Relaxed crystal structures

Yb2IrIn8 (P4/mmm), relaxed in r2SCAN:
{"group": "P4/mmm", "cell": {"a": 4.617, "c": 12.083}, "sites": [["Yb", "2g", 0, 0, 0.3077], ["Ir", "1a", 0, 0, 0], ["In", "2e", 0, 0.5, 0.5], ["In", "2h", 0.5, 0.5, 0.3079], ["In", "4i", 0, 0.5, 0.124]]}

La2IrIn8 (P4/mmm), relaxed in r2SCAN:
{"group": "P4/mmm", "cell": {"a": 4.727, "c": 12.422}, "sites": [["La", "2g", 0, 0, 0.3045], ["Ir", "1a", 0, 0, 0], ["In", "2e", 0, 0.5, 0.5], ["In", "2h", 0.5, 0.5, 0.3051], ["In", "4i", 0, 0.5, 0.1181]]}

PtIn8Bi2 (P4/mmm), relaxed in r2SCAN:
{"group": "P4/mmm", "cell": {"a": 4.422, "c": 15.101}, "sites": [["Bi", "2g", 0, 0, 0.335], ["Pt", "1a", 0, 0, 0], ["In", "2e", 0, 0.5, 0.5], ["In", "2h", 0.5, 0.5, 0.2671], ["In", "4i", 0, 0.5, 0.1104]]}

PtIn8Pb2 (P4/mmm), relaxed in r2SCAN:
{"group": "P4/mmm", "cell": {"a": 4.428, "c": 14.928}, "sites": [["Pb", "2g", 0, 0, 0.331], ["Pt", "1a", 0, 0, 0], ["In", "2e", 0, 0.5, 0.5], ["In", "2h", 0.5, 0.5, 0.2655], ["In", "4i", 0, 0.5, 0.1111]]}

PtIn10 (P4/mmm), relaxed in r2SCAN:
{"group": "P4/mmm", "cell": {"a": 4.549, "c": 13.417}, "sites": [["In", "2g", 0, 0, 0.3218], ["Pt", "1a", 0, 0, 0], ["In", "2e", 0, 0.5, 0.5], ["In", "2h", 0.5, 0.5, 0.2957], ["In", "4i", 0, 0.5, 0.1205]]}

Cu5In6 (P4/mmm), relaxed in PBE:
{"group": "P4/mmm", "cell": {"a": 4.652, "c": 9.629}, "sites": [["Cu", "2g", 0, 0, 0.3206], ["Cu", "1a", 0, 0, 0], ["In", "2e", 0, 0.5, 0.5], ["Cu", "2h", 0.5, 0.5, 0.3307], ["In", "4i", 0, 0.5, 0.1598]]}

Hg6In5 (P4/mmm), relaxed in r2SCAN:
{"group": "P4/mmm", "cell": {"a": 4.661, "c": 13.274}, "sites": [["In", "2g", 0, 0, 0.3239], ["In", "1a", 0, 0, 0], ["Hg", "2e", 0, 0.5, 0.5], ["In", "2h", 0.5, 0.5, 0.3248], ["Hg", "4i", 0, 0.5, 0.1475]]}

HgIn (P4/mmm), relaxed in r2SCAN:
{"group": "P4/mmm", "cell": {"a": 3.505, "c": 4.153}, "sites": [["In", "1a", 0, 0, 0], ["Hg", "1d", 0.5, 0.5, 0.5]]}

Hg7In4 (P4/mmm), relaxed in r2SCAN:
{"group": "P4/mmm", "cell": {"a": 4.409, "c": 15.065}, "sites": [["In", "2g", 0, 0, 0.3169], ["Hg", "1a", 0, 0, 0], ["In", "2e", 0, 0.5, 0.5], ["Hg", "2h", 0.5, 0.5, 0.329], ["Hg", "4i", 0, 0.5, 0.1466]]}

KHg4In6 (P4/mmm), relaxed in PBE:
{"group": "P4/mmm", "cell": {"a": 4.945, "c": 13.621}, "sites": [["Hg", "2g", 0, 0, 0.3619], ["K", "1a", 0, 0, 0], ["In", "2e", 0, 0.5, 0.5], ["Hg", "2h", 0.5, 0.5, 0.1061], ["In", "4i", 0, 0.5, 0.2356]]}

Cd6In5 (P4/mmm), relaxed in r2SCAN:
{"group": "P4/mmm", "cell": {"a": 4.52, "c": 13.247}, "sites": [["In", "2g", 0, 0, 0.3294], ["In", "1a", 0, 0, 0], ["Cd", "2e", 0, 0.5, 0.5], ["In", "2h", 0.5, 0.5, 0.317], ["Cd", "4i", 0, 0.5, 0.1461]]}

Hg4In7 (P4/mmm), relaxed in r2SCAN:
{"group": "P4/mmm", "cell": {"a": 4.598, "c": 13.745}, "sites": [["In", "2g", 0, 0, 0.3227], ["In", "1a", 0, 0, 0], ["In", "2e", 0, 0.5, 0.5], ["In", "2h", 0.5, 0.5, 0.3185], ["Hg", "4i", 0, 0.5, 0.1449]]}

Hg6In4Ga (P4/mmm), relaxed in r2SCAN:
{"group": "P4/mmm", "cell": {"a": 4.73, "c": 12.426}, "sites": [["In", "2g", 0, 0, 0.3171], ["Ga", "1a", 0, 0, 0], ["Hg", "2e", 0, 0.5, 0.5], ["In", "2h", 0.5, 0.5, 0.3165], ["Hg", "4i", 0, 0.5, 0.1339]]}

Hg6TlIn4 (P4/mmm), relaxed in r2SCAN:
{"group": "P4/mmm", "cell": {"a": 4.53, "c": 14.547}, "sites": [["In", "2g", 0, 0, 0.3258], ["Tl", "1a", 0, 0, 0], ["Hg", "2e", 0, 0.5, 0.5], ["In", "2h", 0.5, 0.5, 0.3374], ["Hg", "4i", 0, 0.5, 0.158]]}

Y2RhIn8 (P4/mmm), relaxed in r2SCAN:
{"group": "P4/mmm", "cell": {"a": 4.616, "c": 12.096}, "sites": [["Y", "2g", 0, 0, 0.3093], ["Rh", "1a", 0, 0, 0], ["In", "2e", 0, 0.5, 0.5], ["In", "2h", 0.5, 0.5, 0.307], ["In", "4i", 0, 0.5, 0.1225]]}
